Relaxed crystal structures

PtBe (P213), relaxed in r2SCAN:
{"group": "P2_13", "cell": {"a": 4.555}, "sites": [["Be", "4a", 0.1564, 0.1564, 0.1564], ["Pt", "4a", 0.8591, 0.8591, 0.8591]]}
